Relaxed structures from a DFT study of H2S adsorbed on bare tetragonal SrTiO3(001), SrO-ended

They can include metastable forms and reference structures, such as a clean host or a free molecule. Learned potentials proposed many of the starting structures, and made any amorphous part.

A slab (H2O56SSr24Ti16), relaxed in r2SCAN+rVV10 with the first 40 atoms held:
99
Lattice="11.0046 0 0 0 11.0046 0 0 0 25" pbc="T T F"
O 5.495 0.001 5
O 10.998 0.001 5
O 2.754 2.752 5
O 8.257 2.752 5
O 5.495 5.503 5
O 10.998 5.503 5
O 2.754 8.255 5
O 8.257 8.255 5
Sr 2.751 0.003 5.193
Sr 8.253 0.003 5.193
Sr 5.499 2.754 5.193
Sr 11.001 2.754 5.193
Sr 2.751 5.505 5.193
Sr 8.253 5.505 5.193
Sr 5.499 8.256 5.193
Sr 11.001 8.256 5.193
Ti 5.501 0.002 6.918
Ti 11.003 0.002 6.918
Ti 2.749 2.753 6.918
Ti 8.252 2.753 6.918
Ti 5.501 5.505 6.918
Ti 11.003 5.505 6.918
Ti 2.749 8.256 6.918
Ti 8.252 8.256 6.918
O 4.061 1.313 6.957
O 9.564 1.313 6.957
O 1.31 1.441 6.95
O 6.812 1.441 6.95
O 4.188 4.064 6.958
O 9.69 4.064 6.958
O 1.437 4.192 6.951
O 6.939 4.192 6.951
O 4.061 6.816 6.957
O 9.564 6.816 6.957
O 1.31 6.943 6.95
O 6.812 6.943 6.95
O 4.188 9.567 6.958
O 9.69 9.567 6.958
O 1.437 9.694 6.951
O 6.939 9.694 6.951
Sr 2.703 0.049 8.941
Sr 8.298 -0.001 8.932
O 2.77 2.742 8.908
Sr 5.495 2.795 8.935
O 8.246 2.752 8.891
Sr 11 2.756 8.925
O 0.002 5.505 8.891
Sr 2.751 5.457 8.931
O 5.478 5.518 8.908
Sr 8.254 5.501 8.922
Sr 5.551 8.204 8.939
O 8.234 8.281 8.908
Sr 10.961 8.261 8.935
O 0.012 10.981 8.908
O 2.81 8.321 8.973
O 5.438 10.941 8.972
O 6.925 1.307 10.826
O 9.672 1.426 10.843
O 1.324 4.083 10.847
O 6.814 4.063 10.846
O 9.573 4.183 10.832
O 1.443 6.83 10.826
O 6.955 6.801 10.848
O 9.692 6.941 10.843
Ti 0.003 0.003 10.941
O 1.406 1.345 10.852
O 4.18 1.417 10.924
Ti 2.747 2.748 10.94
Ti 8.244 2.75 10.89
O 4.069 4.185 10.881
Ti 0.001 5.511 10.89
Ti 5.501 5.511 10.942
O 4.186 6.957 10.937
Ti 2.758 8.264 10.851
Ti 8.243 8.255 10.942
O 1.333 9.575 10.929
O 6.798 9.569 10.942
O 9.57 9.686 10.882
Ti 5.492 10.997 10.851
O 4.068 9.687 11.168
Sr 10.975 2.779 12.635
Sr 8.273 5.482 12.641
Sr 8.287 0.046 12.679
Sr 5.532 2.792 12.684
Sr 2.705 5.467 12.678
Sr 10.963 8.221 12.684
Sr 2.662 0.089 12.842
O 10.972 0.056 12.823
O 2.698 2.782 12.823
O 8.27 2.77 12.792
O 5.556 5.472 12.823
O 10.983 5.487 12.793
Sr 5.575 8.179 12.832
O 8.285 8.196 12.823
O 5.776 0.279 12.934
O 2.473 7.977 12.934
H 2.98 8.488 13.658
H 5.266 10.776 13.658
S 4.123 9.632 14.851

A slab (H2O56SSr24Ti16), relaxed in r2SCAN+rVV10 with the first 40 atoms held:
99
Lattice="11.0046 0 0 0 11.0046 0 0 0 25" pbc="T T F"
O 5.495 0.001 5
O 10.998 0.001 5
O 2.754 2.752 5
O 8.257 2.752 5
O 5.495 5.503 5
O 10.998 5.503 5
O 2.754 8.255 5
O 8.257 8.255 5
Sr 2.751 0.003 5.193
Sr 8.253 0.003 5.193
Sr 5.499 2.754 5.193
Sr 11.001 2.754 5.193
Sr 2.751 5.505 5.193
Sr 8.253 5.505 5.193
Sr 5.499 8.256 5.193
Sr 11.001 8.256 5.193
Ti 5.501 0.002 6.918
Ti 11.003 0.002 6.918
Ti 2.749 2.753 6.918
Ti 8.252 2.753 6.918
Ti 5.501 5.505 6.918
Ti 11.003 5.505 6.918
Ti 2.749 8.256 6.918
Ti 8.252 8.256 6.918
O 4.061 1.313 6.957
O 9.564 1.313 6.957
O 1.31 1.441 6.95
O 6.812 1.441 6.95
O 4.188 4.064 6.958
O 9.69 4.064 6.958
O 1.437 4.192 6.951
O 6.939 4.192 6.951
O 4.061 6.816 6.957
O 9.564 6.816 6.957
O 1.31 6.943 6.95
O 6.812 6.943 6.95
O 4.188 9.567 6.958
O 9.69 9.567 6.958
O 1.437 9.694 6.951
O 6.939 9.694 6.951
O 0.025 0.032 8.918
Sr 8.248 0.001 8.929
O 5.452 0.058 8.926
Sr 5.551 2.749 8.935
O 8.25 2.746 8.911
Sr 10.95 2.75 8.924
O 0.009 5.497 8.905
O 5.476 5.488 8.917
Sr 8.248 5.509 8.92
Sr 2.758 5.554 8.927
O 8.264 8.239 8.892
O 2.754 8.254 8.911
Sr 5.498 8.251 8.924
Sr 10.999 8.259 8.92
Sr 2.745 10.953 8.93
O 2.786 2.707 8.971
Ti 2.75 2.753 10.819
O 9.691 6.944 10.85
O 6.815 9.556 10.786
O 9.561 9.699 10.849
Ti 0.007 0.001 10.939
O 6.934 1.325 10.886
O 9.693 1.444 10.883
Ti 8.251 2.751 10.924
O 1.313 4.051 10.874
O 6.819 4.071 10.868
O 4.042 4.184 10.942
O 9.566 4.191 10.863
Ti 5.503 5.497 10.938
Ti 11.002 5.51 10.906
O 1.441 6.812 10.865
O 6.939 6.815 10.856
O 4.189 6.948 10.887
Ti 2.753 8.26 10.927
Ti 8.244 8.265 10.884
O 1.299 9.557 10.864
O 4.045 9.708 10.889
Ti 5.502 0.001 10.959
O 1.46 1.321 10.97
O 4.164 1.473 11.119
Sr 8.264 5.531 12.638
Sr 10.979 8.252 12.641
Sr 10.956 2.786 12.668
Sr 2.726 5.556 12.672
Sr 5.544 8.255 12.662
Sr 8.258 10.976 12.667
Sr 5.615 2.767 12.778
O 8.256 2.778 12.83
O 5.544 5.521 12.831
O 10.976 5.531 12.81
O 2.721 8.254 12.829
O 8.246 8.263 12.801
O 5.66 10.844 12.795
Sr 2.744 10.913 12.766
O 10.972 10.955 12.831
O 2.477 3.031 13.027
H 2.961 2.553 13.734
S 4.181 1.323 15.09
H 3.43 2.068 15.922

A slab (H2O56SSr24Ti16), relaxed in r2SCAN+rVV10 with the first 40 atoms held:
99
Lattice="11.0046 0 0 0 11.0046 0 0 0 25" pbc="T T F"
O 5.495 0.001 5
O 10.998 0.001 5
O 2.754 2.752 5
O 8.257 2.752 5
O 5.495 5.503 5
O 10.998 5.503 5
O 2.754 8.255 5
O 8.257 8.255 5
Sr 2.751 0.003 5.193
Sr 8.253 0.003 5.193
Sr 5.499 2.754 5.193
Sr 11.001 2.754 5.193
Sr 2.751 5.505 5.193
Sr 8.253 5.505 5.193
Sr 5.499 8.256 5.193
Sr 11.001 8.256 5.193
Ti 5.501 0.002 6.918
Ti 11.003 0.002 6.918
Ti 2.749 2.753 6.918
Ti 8.252 2.753 6.918
Ti 5.501 5.505 6.918
Ti 11.003 5.505 6.918
Ti 2.749 8.256 6.918
Ti 8.252 8.256 6.918
O 4.061 1.313 6.957
O 9.564 1.313 6.957
O 1.31 1.441 6.95
O 6.812 1.441 6.95
O 4.188 4.064 6.958
O 9.69 4.064 6.958
O 1.437 4.192 6.951
O 6.939 4.192 6.951
O 4.061 6.816 6.957
O 9.564 6.816 6.957
O 1.31 6.943 6.95
O 6.812 6.943 6.95
O 4.188 9.567 6.958
O 9.69 9.567 6.958
O 1.437 9.694 6.951
O 6.939 9.694 6.951
O 0.011 0.01 8.926
Sr 2.752 0.005 8.922
O 5.506 0.004 8.916
Sr 8.249 0.004 8.917
O 2.734 2.74 8.92
O 8.249 2.747 8.916
Sr 0 2.756 8.921
Sr 5.498 2.753 8.918
O 0.005 5.504 8.916
Sr 2.749 5.503 8.917
O 5.509 5.508 8.913
Sr 8.251 5.505 8.916
O 8.244 8.25 8.913
Sr 0 8.254 8.919
O 2.741 8.254 8.916
Sr 5.5 8.255 8.916
Ti 0 0.004 10.916
Ti 5.502 0.003 10.914
O 1.428 1.317 10.929
O 6.933 1.32 10.883
O 4.181 1.431 10.88
O 9.685 1.433 10.888
Ti 2.75 2.755 10.927
Ti 8.251 2.755 10.915
O 1.315 4.07 10.886
O 6.819 4.071 10.876
O 4.07 4.187 10.858
O 9.568 4.187 10.873
Ti -0.001 5.505 10.915
Ti 5.501 5.504 10.909
O 1.43 6.822 10.884
O 6.933 6.823 10.882
O 4.181 6.934 10.873
O 9.684 6.936 10.873
Ti 2.751 8.256 10.915
Ti 8.253 8.257 10.91
O 1.318 9.575 10.887
O 6.821 9.574 10.878
O 4.073 9.683 10.872
O 9.569 9.685 10.859
Sr 5.5 2.759 12.64
Sr 2.759 5.504 12.639
Sr 8.252 5.507 12.637
Sr 5.503 8.253 12.636
Sr 10.999 8.255 12.636
Sr 8.253 11.001 12.634
Sr 10.985 2.778 12.659
Sr 2.776 10.99 12.66
O 2.792 2.791 12.834
O 8.25 2.763 12.832
O 5.494 5.499 12.829
O 10.991 5.503 12.833
O 2.762 8.253 12.832
O 8.258 8.258 12.831
O 5.497 10.998 12.832
O 10.952 10.954 12.85
S 1.028 1.038 15.193
H 0.113 0.143 15.582
H 1.353 1.382 16.46

A slab (H2O56SSr24Ti16), relaxed in r2SCAN+rVV10 with the first 40 atoms held:
99
Lattice="11.0046 0 0 0 11.0046 0 0 0 25" pbc="T T F"
O 5.495 0.001 5
O 10.998 0.001 5
O 2.754 2.752 5
O 8.257 2.752 5
O 5.495 5.503 5
O 10.998 5.503 5
O 2.754 8.255 5
O 8.257 8.255 5
Sr 2.751 0.003 5.193
Sr 8.253 0.003 5.193
Sr 5.499 2.754 5.193
Sr 11.001 2.754 5.193
Sr 2.751 5.505 5.193
Sr 8.253 5.505 5.193
Sr 5.499 8.256 5.193
Sr 11.001 8.256 5.193
Ti 5.501 0.002 6.918
Ti 11.003 0.002 6.918
Ti 2.749 2.753 6.918
Ti 8.252 2.753 6.918
Ti 5.501 5.505 6.918
Ti 11.003 5.505 6.918
Ti 2.749 8.256 6.918
Ti 8.252 8.256 6.918
O 4.061 1.313 6.957
O 9.564 1.313 6.957
O 1.31 1.441 6.95
O 6.812 1.441 6.95
O 4.188 4.064 6.958
O 9.69 4.064 6.958
O 1.437 4.192 6.951
O 6.939 4.192 6.951
O 4.061 6.816 6.957
O 9.564 6.816 6.957
O 1.31 6.943 6.95
O 6.812 6.943 6.95
O 4.188 9.567 6.958
O 9.69 9.567 6.958
O 1.437 9.694 6.951
O 6.939 9.694 6.951
Sr 2.75 0.004 8.918
O 5.505 0.004 8.916
Sr 8.249 0.003 8.921
O 10.999 0.01 8.926
O 2.744 2.748 8.916
O 8.258 2.741 8.92
Sr 5.501 2.752 8.917
Sr 11 2.755 8.922
O 0.001 5.505 8.916
Sr 2.749 5.504 8.916
O 5.5 5.509 8.913
Sr 8.252 5.502 8.918
O 2.748 8.252 8.914
Sr 5.5 8.255 8.916
O 8.252 8.256 8.916
Sr 11.001 8.253 8.917
Ti 5.5 0.003 10.914
Ti 11.002 0.003 10.916
O 1.429 1.321 10.889
O 6.934 1.318 10.886
O 4.182 1.434 10.878
O 9.686 1.432 10.925
Ti 2.748 2.755 10.915
Ti 8.249 2.754 10.926
O 1.32 4.074 10.877
O 6.816 4.072 10.861
O 4.068 4.186 10.872
O 9.572 4.185 10.878
Ti 5.501 5.504 10.909
Ti 11.002 5.505 10.914
O 1.431 6.823 10.879
O 6.934 6.821 10.877
O 4.182 6.937 10.877
O 9.685 6.937 10.877
Ti 2.748 8.257 10.91
Ti 8.25 8.255 10.915
O 1.317 9.572 10.866
O 6.816 9.57 10.878
O 4.067 9.688 10.873
O 9.569 9.689 10.887
Sr 2.752 -0.001 12.636
Sr 5.5 2.761 12.639
Sr 2.753 5.507 12.636
Sr 8.247 5.504 12.64
Sr 0.001 8.254 12.634
Sr 5.497 8.253 12.637
Sr 0.011 2.777 12.66
Sr 8.229 10.99 12.658
O 2.755 2.762 12.832
O 8.216 2.793 12.833
O 0.001 5.502 12.832
O 5.5 5.5 12.829
O 2.75 8.258 12.832
O 8.246 8.25 12.832
O 5.497 10.998 12.833
O 0.044 10.959 12.851
S 9.959 1.037 15.198
H 10.859 0.128 15.591
H 9.618 1.368 16.465

A slab (H2O56SSr24Ti16), relaxed in r2SCAN+rVV10 with the first 40 atoms held:
99
Lattice="11.0046 0 0 0 11.0046 0 0 0 25" pbc="T T F"
O 5.495 0.001 5
O 10.998 0.001 5
O 2.754 2.752 5
O 8.257 2.752 5
O 5.495 5.503 5
O 10.998 5.503 5
O 2.754 8.255 5
O 8.257 8.255 5
Sr 2.751 0.003 5.193
Sr 8.253 0.003 5.193
Sr 5.499 2.754 5.193
Sr 11.001 2.754 5.193
Sr 2.751 5.505 5.193
Sr 8.253 5.505 5.193
Sr 5.499 8.256 5.193
Sr 11.001 8.256 5.193
Ti 5.501 0.002 6.918
Ti 11.003 0.002 6.918
Ti 2.749 2.753 6.918
Ti 8.252 2.753 6.918
Ti 5.501 5.505 6.918
Ti 11.003 5.505 6.918
Ti 2.749 8.256 6.918
Ti 8.252 8.256 6.918
O 4.061 1.313 6.957
O 9.564 1.313 6.957
O 1.31 1.441 6.95
O 6.812 1.441 6.95
O 4.188 4.064 6.958
O 9.69 4.064 6.958
O 1.437 4.192 6.951
O 6.939 4.192 6.951
O 4.061 6.816 6.957
O 9.564 6.816 6.957
O 1.31 6.943 6.95
O 6.812 6.943 6.95
O 4.188 9.567 6.958
O 9.69 9.567 6.958
O 1.437 9.694 6.951
O 6.939 9.694 6.951
Sr 8.256 0.003 8.929
Sr 2.755 0.056 8.93
Sr 5.506 2.749 8.919
Sr 0.002 2.756 8.924
O 2.735 2.752 8.911
O 8.23 2.767 8.891
O 0.031 5.521 8.918
Sr 2.742 5.453 8.927
O 5.496 5.513 8.905
Sr 8.255 5.498 8.92
Sr 5.554 8.258 8.924
O 8.245 8.26 8.91
Sr 10.952 8.259 8.936
O 0.054 10.949 8.926
O 5.481 10.975 8.918
O 2.702 8.299 8.972
O 9.687 1.452 10.78
Ti 2.749 8.254 10.819
Ti 5.494 0.001 10.939
O 1.453 1.3 10.893
O 6.941 1.309 10.854
O 4.198 1.449 10.859
Ti 2.747 2.746 10.927
Ti 8.261 2.741 10.883
O 1.31 4.061 10.892
O 6.812 4.064 10.852
O 4.058 4.194 10.859
O 9.565 4.191 10.85
Ti 5.503 5.496 10.905
Ti 11.002 5.509 10.938
O 6.935 6.817 10.867
O 9.682 6.934 10.864
O 4.181 6.955 10.873
Ti 8.254 8.255 10.924
O 6.811 9.564 10.886
O 9.571 9.681 10.881
Ti 11.003 0.001 10.96
O 1.453 6.826 10.952
O 4.039 9.684 10.966
O 1.335 9.537 11.127
Sr 5.525 2.755 12.64
Sr 8.242 5.476 12.637
Sr 8.247 0.03 12.667
Sr 10.959 2.752 12.662
Sr 2.778 5.452 12.672
Sr 5.549 8.22 12.666
Sr 2.759 0.093 12.767
O 5.526 0.052 12.831
O 10.833 0.168 12.793
O 8.26 2.745 12.8
O 2.784 2.753 12.829
O 5.521 5.475 12.81
O 10.95 5.484 12.831
O 8.25 8.229 12.829
Sr 10.891 8.237 12.779
O 3.027 7.977 13.031
H 2.543 8.456 13.737
S 1.307 9.695 15.09
H 2.057 8.949 15.921
